Relaxed structures from a DFT study of interstitial H in amorphous InGaZnO4 of low density (5.53 g/cm³)

They can include metastable forms and reference structures, such as a clean host or a free molecule. Learned potentials proposed many of the starting structures, and made any amorphous part.

A periodic cell (Ga24HIn24O96Zn24, charge -1), relaxed in HSE06:
169
Lattice="13.1425 0 0 0 13.1425 0 0 0 13.1425" pbc="T T T"
Zn 5.415 4.399 0.02
O 3.682 0.03 0.114
Zn 9.981 7.067 0.135
Zn 7.496 2.09 0.26
O 11.869 7.266 0.259
O 5.376 10.699 0.35
O 11.339 1.121 0.371
O 3.626 5.088 0.556
O 11.278 4.196 0.762
Ga 8.417 9.518 0.857
Ga 6.605 12.048 0.87
Zn 2.331 3.633 1.197
In 12.746 5.593 1.241
O 4.153 7.83 1.241
Ga 2.318 8.27 1.229
O 7.028 8.324 1.188
In 11.664 10.053 1.157
O 2.725 10.083 1.334
O 8.089 11.192 1.316
O 0.84 12.946 1.265
O 6.235 5.401 1.445
Ga 5.39 9.207 1.488
Ga 12.278 0.391 1.74
O 9.98 9.041 1.729
In 9.435 4.119 1.768
O 9.093 6.204 1.765
Zn 3.92 0.602 1.938
Ga 4.548 6.109 1.927
O 8.049 2.44 2.087
O 3.551 2.43 2.228
Ga 7.302 6.738 2.197
O 11.59 11.864 2.237
O 0.156 9.556 2.327
O 5.91 13.119 2.262
In 1.52 11.322 2.398
O 0.948 4.314 2.465
O 1.468 7.139 2.518
O 11.912 6.787 2.997
O 12.272 1.658 3.092
O 5.696 9.905 3.155
O 3.608 5.174 3.309
In 10.039 7.795 3.338
O 5.497 6.944 3.393
Ga 0.102 8.057 3.426
O 3.317 12.43 3.352
In 6.93 1.563 3.526
Ga 3.881 3.357 3.729
O 10.253 3.98 3.677
Ga 1.625 5.486 3.813
O 8.009 7.496 3.782
In 5.289 11.764 3.877
In 10.51 1.984 4.195
In 0.26 2.947 4.249
O 0.725 11.822 4.192
In 11.858 11.364 4.324
O 5.548 2.985 4.358
O 10.971 9.513 4.37
Zn 11.412 5.372 4.462
Zn 6.331 8.57 4.463
Ga 4.197 6.557 4.734
O 2.338 3.416 4.791
O 6.118 0.256 4.922
O 8.615 1.529 4.933
O 0.078 4.924 4.858
O 10.883 13.1 4.944
O 2.394 6.593 5.057
In 2.276 12.886 5.147
O 0.18 8.251 5.244
O 10.337 6.823 5.295
Zn 8.399 6.568 5.547
O 4.62 8.214 5.551
O 0.933 1.284 5.744
O 11.718 2.543 5.844
O 5.276 10.913 5.777
Zn 6.037 4.168 5.908
Zn 9.161 12.89 5.856
O 3.587 1.288 6.02
O 8.01 11.444 5.966
O 4.905 5.608 6.138
In 11.439 8.446 6.101
Ga 5.389 1.305 6.243
O 7.895 4.819 6.2
Zn 8.335 2.83 6.33
O 7.367 8.1 6.304
Ga 2.266 2.493 6.408
Zn 1.492 7.439 6.493
In 12.175 0.554 6.636
In 3.764 9.78 6.588
O 2.636 11.515 6.558
O 12.426 11.547 6.677
Ga 6.457 11.753 6.885
O 6.469 2.575 6.953
Zn 8.189 9.729 6.991
In 5.706 7.197 7.228
O 10.073 9.568 7.324
Zn 0.992 10.867 7.38
O 1.994 9.114 7.55
O 5.587 0.048 7.639
Zn 11.481 3.352 7.619
O 10.108 13.059 7.652
O 9.491 3.006 7.88
O 2.07 3.249 7.985
Zn 10.919 11.315 7.977
O 12.021 8.067 8.063
H 9.764 5.72 8.159
In 8.227 4.942 8.349
O 1.504 6.614 8.26
O 4.699 8.704 8.256
O 6.958 10.672 8.291
O 12.244 1.491 8.514
O 12.24 4.784 8.542
Zn 1.084 4.78 8.732
O 6.526 6.083 8.728
Ga 10.519 8.775 8.99
In 9.569 1.341 9.07
Ga 0.235 7.568 9.148
O 1.193 11.7 9.111
Ga 5.871 0.846 9.258
O 4.989 2.499 9.513
In 2.874 8.683 9.508
Zn 3.026 2.722 9.617
O 7.625 0.746 9.709
In 5.866 9.775 9.702
O 11.422 10.429 9.691
Ga 11.262 5.68 9.851
O 10.106 7.206 9.931
Ga 0.1 1.204 10.009
O 9.045 9.492 9.959
In 2.969 12.238 9.981
O 7.691 3.954 10.18
O 3.964 10.37 10.229
O 1.981 1.12 10.259
O 0.892 8.899 10.284
Zn 5.576 6.659 10.379
O 2.154 4.307 10.511
O 12.766 6.52 10.525
O 4.811 13.077 10.459
Ga 5.953 3.56 10.632
O 3.692 7.154 10.553
O 6.674 8.235 10.749
In 0.168 10.881 10.752
O 10.439 4.434 10.899
Ga 8.501 7.939 10.94
O 9.99 1.364 11.063
O 12.744 2.684 11.075
O 12.856 12.985 11.243
O 5.202 5.045 11.339
Ga 10.187 10.27 11.278
Zn 8.294 0.024 11.37
Ga 8.738 4.678 11.528
Ga 1 3.591 11.775
O 2.011 11.59 11.817
O 9.607 11.881 11.804
In 2.769 5.971 11.939
O 8.534 6.397 12.038
Zn 0.006 7.667 12.044
Zn 11.076 13.071 12.023
Zn 5.072 0.833 12.175
O 5.874 2.657 12.346
In 10.993 2.861 12.293
O 11.892 10.194 12.272
O 9.244 8.95 12.419
In 1.614 0.408 12.555
O 1.79 7.718 12.746
O 6.953 0.251 12.774
O 0.939 5.081 12.823
O 1.804 2.41 12.92
O 8.825 3.458 12.913
Zn 3.542 11.116 12.944

A periodic cell (Ga24HIn24O96Zn24, charge -1), relaxed in r2SCAN:
169
Lattice="13.1425 0 0 0 13.1425 0 0 0 13.1425" pbc="T T T"
Zn 5.402 4.445 0.017
O 3.685 0.092 0.166
Zn 9.945 7.162 0.233
Zn 7.505 2.118 0.305
O 5.419 10.782 0.322
O 11.215 1.007 0.423
O 11.831 7.431 0.384
O 3.605 5.211 0.47
O 11.332 4.175 0.857
Ga 6.617 12.11 0.938
Ga 8.36 9.639 0.967
Zn 2.544 3.659 1.096
In 12.787 5.662 1.203
O 4.03 7.956 1.214
O 6.967 8.412 1.211
In 11.745 9.785 1.188
Ga 2.136 8.452 1.313
O 0.885 13.062 1.319
O 6.198 5.513 1.389
O 2.869 10.225 1.352
Ga 5.289 9.311 1.5
O 8.109 11.31 1.49
Ga 12.243 0.27 1.711
O 9.91 8.937 1.689
O 9.052 6.186 1.79
Ga 4.523 6.276 1.827
In 9.482 4.104 1.88
Zn 3.982 0.685 1.978
O 8.143 2.396 2.123
O 3.842 2.574 2.092
O 0.465 9.407 2.147
Ga 7.25 6.818 2.241
O 11.717 11.683 2.187
O 5.928 0.041 2.331
O 1.12 4.339 2.277
In 1.617 11.426 2.417
O 1.471 7.075 2.598
O 12.27 1.571 3.044
O 11.952 6.643 2.986
O 3.697 5.321 3.218
O 5.647 9.998 3.173
O 5.529 7.088 3.335
In 10.073 7.633 3.292
O 3.308 12.604 3.423
Ga 0.046 8.046 3.452
In 7.031 1.557 3.599
Ga 4.135 3.526 3.601
In 0.575 2.884 3.706
O 10.294 3.938 3.811
Ga 1.693 5.498 3.808
O 8.04 7.546 3.809
In 5.253 11.851 3.949
O 11.431 9.275 3.956
O 0.771 11.795 4.228
In 10.616 1.923 4.267
O 5.757 3.127 4.295
In 11.906 11.317 4.313
Zn 11.508 5.333 4.55
Zn 6.305 8.649 4.453
O 2.565 3.549 4.584
O 0.149 4.684 4.721
Ga 4.232 6.594 4.691
O 6.131 0.32 5.023
O 8.699 1.527 5.046
O 10.925 13.025 4.993
O 2.469 6.41 5.214
In 2.184 13.03 5.233
O 10.413 6.848 5.311
O 0.26 8.026 5.261
O 0.952 1.645 5.468
O 4.554 8.263 5.514
Zn 8.463 6.653 5.579
O 5.271 10.949 5.84
H 12.607 2.43 5.925
Zn 6.209 4.223 5.878
Zn 9.201 12.857 5.903
O 5.055 5.647 6.049
In 11.568 8.609 6.028
O 7.983 11.45 5.956
O 3.587 1.4 6.073
O 11.648 2.436 6.128
Ga 2.328 2.742 6.231
Ga 5.382 1.381 6.336
O 8.062 4.892 6.322
O 7.295 8.119 6.25
Zn 8.433 2.838 6.421
O 12.167 10.697 6.494
Zn 1.544 7.384 6.553
In 3.688 9.841 6.551
O 2.56 11.595 6.609
In 12.215 0.214 6.941
Zn 8.059 9.74 6.935
Ga 6.461 11.823 6.923
O 6.527 2.646 6.979
In 5.67 7.242 7.219
O 9.864 9.272 7.283
Zn 0.863 10.864 7.302
O 1.925 9.134 7.484
O 5.556 0.085 7.698
O 10.095 12.87 7.709
Zn 11.488 3.255 7.914
O 2.183 3.383 7.88
O 9.486 3.075 8.049
O 11.902 7.894 7.98
Zn 10.784 10.992 7.987
O 4.638 8.735 8.232
O 6.991 10.719 8.349
In 8.183 4.928 8.435
O 1.454 6.732 8.438
Ga 10.175 7.998 8.621
O 12.429 4.663 8.684
Zn 1.247 4.84 8.741
O 11.958 1.458 8.76
O 6.565 6.224 8.771
O 9.8 6.196 8.886
O 1.066 11.762 9.031
In 9.626 1.237 9.133
Ga 0.051 7.645 9.2
Ga 5.866 0.836 9.339
In 2.763 8.663 9.428
O 4.988 2.504 9.533
Zn 3.016 2.731 9.55
O 7.627 0.71 9.739
In 5.705 9.907 9.671
O 11.404 10.625 9.74
Ga 11.29 5.47 9.857
In 2.881 12.308 9.883
O 9.385 8.814 10.03
Ga 0.017 1.212 10.119
O 3.793 10.414 10.139
O 1.915 1.174 10.204
O 7.695 3.97 10.253
O 0.82 8.939 10.279
Zn 5.486 6.704 10.35
O 2.184 4.323 10.486
O 4.768 13.064 10.506
O 12.179 6.907 10.553
O 3.636 7.218 10.571
Ga 5.942 3.566 10.667
In 0.126 10.95 10.732
O 6.449 8.385 10.838
O 10.45 4.366 11.005
O 9.914 1.333 11.177
O 12.723 2.688 11.192
Ga 8.173 8.068 11.222
Ga 10.277 10.136 11.174
O 5.272 5.099 11.335
O 12.838 13.008 11.381
Zn 8.284 13.121 11.419
Ga 8.745 4.697 11.591
O 9.579 11.752 11.683
Ga 1.013 3.639 11.751
O 2.02 11.661 11.788
In 2.63 6.156 11.982
O 8.667 6.477 11.991
Zn 12.974 7.994 12.045
Zn 10.989 12.982 12.036
Zn 5.068 0.862 12.208
O 11.944 9.974 12.251
O 5.865 2.683 12.382
In 10.966 2.801 12.414
O 9.044 9.155 12.444
In 1.634 0.458 12.579
O 0.792 5.226 12.63
O 6.957 0.287 12.809
O 1.615 7.857 12.819
O 1.869 2.484 12.888
Zn 3.574 11.206 12.898
O 8.806 3.524 13.001

A periodic cell (Ga24HIn24O96Zn24, charge -1), relaxed in HSE06:
169
Lattice="13.1425 0 0 0 13.1425 0 0 0 13.1425" pbc="T T T"
O 3.684 0.104 0.179
Zn 7.508 2.127 0.316
Zn 9.958 7.118 0.266
O 11.227 1.015 0.426
O 11.839 7.386 0.361
O 5.416 10.791 0.365
O 3.609 5.234 0.451
O 11.329 4.171 0.864
Ga 8.367 9.648 0.969
Ga 6.621 12.117 0.971
Zn 2.547 3.671 1.082
In 12.786 5.65 1.193
O 4.026 7.989 1.237
O 6.977 8.425 1.23
In 11.738 9.809 1.187
Ga 2.12 8.457 1.315
O 0.872 13.059 1.313
O 6.193 5.543 1.372
O 2.817 10.234 1.37
Ga 5.308 9.316 1.53
O 8.111 11.308 1.512
Ga 12.236 0.278 1.727
O 9.925 8.909 1.651
O 9.046 6.16 1.817
Ga 4.526 6.301 1.809
In 9.494 4.086 1.897
Zn 3.976 0.693 1.997
O 8.136 2.404 2.136
O 3.823 2.582 2.101
Ga 7.254 6.821 2.243
O 0.428 9.4 2.15
O 11.718 11.685 2.185
O 1.122 4.342 2.27
O 5.923 0.048 2.35
In 1.587 11.437 2.425
O 1.456 7.081 2.582
O 12.27 1.588 3.047
O 11.931 6.649 2.966
O 3.707 5.346 3.194
O 5.649 10.029 3.192
O 5.537 7.106 3.324
In 10.069 7.652 3.295
Ga 0.028 8.033 3.439
O 3.286 12.608 3.437
In 7.034 1.573 3.614
Ga 4.142 3.554 3.584
In 0.55 2.925 3.7
O 10.319 3.898 3.807
Ga 1.709 5.511 3.795
O 8.047 7.551 3.804
O 11.387 9.284 3.968
In 5.226 11.871 3.969
O 0.731 11.82 4.205
In 10.63 1.893 4.299
O 5.772 3.162 4.254
In 11.884 11.312 4.329
Zn 11.502 5.333 4.526
Zn 6.316 8.66 4.45
O 2.589 3.605 4.582
O 0.159 4.721 4.695
Ga 4.241 6.618 4.674
O 10.859 12.993 4.928
O 6.119 0.338 5.011
O 8.696 1.542 5.055
O 2.478 6.459 5.172
O 0.232 8.009 5.243
In 2.131 13.038 5.232
O 10.407 6.846 5.298
O 0.987 1.698 5.4
O 4.569 8.279 5.508
Zn 8.464 6.652 5.578
H 12.654 2.33 5.914
Zn 6.199 4.23 5.864
O 5.247 10.978 5.858
Zn 9.201 12.851 5.917
O 5.057 5.666 6.024
In 11.555 8.59 6.026
O 7.969 11.453 5.991
O 3.577 1.388 6.065
O 11.696 2.415 6.113
Ga 2.352 2.76 6.2
Ga 5.367 1.361 6.342
O 8.052 4.893 6.338
O 7.296 8.119 6.251
Zn 8.405 2.829 6.444
Zn 1.533 7.383 6.533
In 3.686 9.833 6.542
O 12.155 10.634 6.481
O 2.532 11.553 6.526
Zn 8.064 9.737 6.948
In 12.271 0.183 7.012
O 6.491 2.65 6.956
Ga 6.45 11.804 6.951
In 5.672 7.241 7.201
O 9.858 9.25 7.305
Zn 0.861 10.853 7.293
O 1.943 9.119 7.48
O 5.572 0.086 7.709
O 10.096 12.865 7.725
Zn 11.487 3.225 7.891
O 2.202 3.384 7.852
O 11.902 7.883 7.978
Zn 10.802 10.979 7.981
O 9.477 3.056 8.057
O 4.635 8.713 8.223
In 8.182 4.939 8.439
O 1.44 6.715 8.408
O 6.97 10.696 8.367
Ga 10.189 7.987 8.637
O 12.418 4.637 8.676
Zn 1.24 4.825 8.719
O 6.548 6.209 8.742
O 11.929 1.466 8.812
O 9.801 6.187 8.891
In 9.638 1.227 9.144
O 1.13 11.693 9.051
Ga 0.059 7.63 9.186
Ga 5.872 0.833 9.35
In 2.759 8.674 9.421
O 5.003 2.5 9.545
Zn 3.017 2.731 9.53
O 7.632 0.712 9.748
In 5.698 9.859 9.667
O 11.416 10.624 9.746
Ga 11.297 5.453 9.85
In 2.889 12.3 9.929
Ga 0.014 1.225 10.141
O 9.423 8.788 10.061
O 3.808 10.407 10.117
O 1.908 1.169 10.19
O 7.703 4.005 10.261
Zn 5.47 6.692 10.325
O 0.82 8.925 10.269
O 2.172 4.316 10.47
O 12.205 6.877 10.536
O 4.762 13.078 10.514
O 3.613 7.217 10.559
Ga 5.958 3.563 10.67
In 0.132 10.941 10.723
O 6.467 8.358 10.817
O 10.463 4.378 11.027
O 9.911 1.347 11.183
O 12.73 2.683 11.232
Ga 8.185 8.075 11.243
Ga 10.282 10.147 11.176
O 5.274 5.092 11.315
O 12.854 12.996 11.375
Zn 8.287 13.126 11.433
Ga 8.762 4.705 11.604
Ga 1.032 3.633 11.749
O 9.603 11.772 11.662
O 2.028 11.668 11.807
In 2.619 6.171 11.979
O 8.68 6.485 12.01
Zn 12.969 7.984 12.037
Zn 11.003 13.003 12.032
Zn 5.076 0.864 12.223
O 11.945 9.968 12.257
O 5.879 2.693 12.386
In 10.966 2.805 12.423
O 9.001 9.22 12.429
In 1.633 0.456 12.592
O 0.821 5.21 12.644
O 6.962 0.284 12.832
O 1.615 7.86 12.82
O 1.893 2.474 12.873
O 8.816 3.532 13.012
Zn 3.569 11.222 12.954
Zn 5.403 4.471 13.141
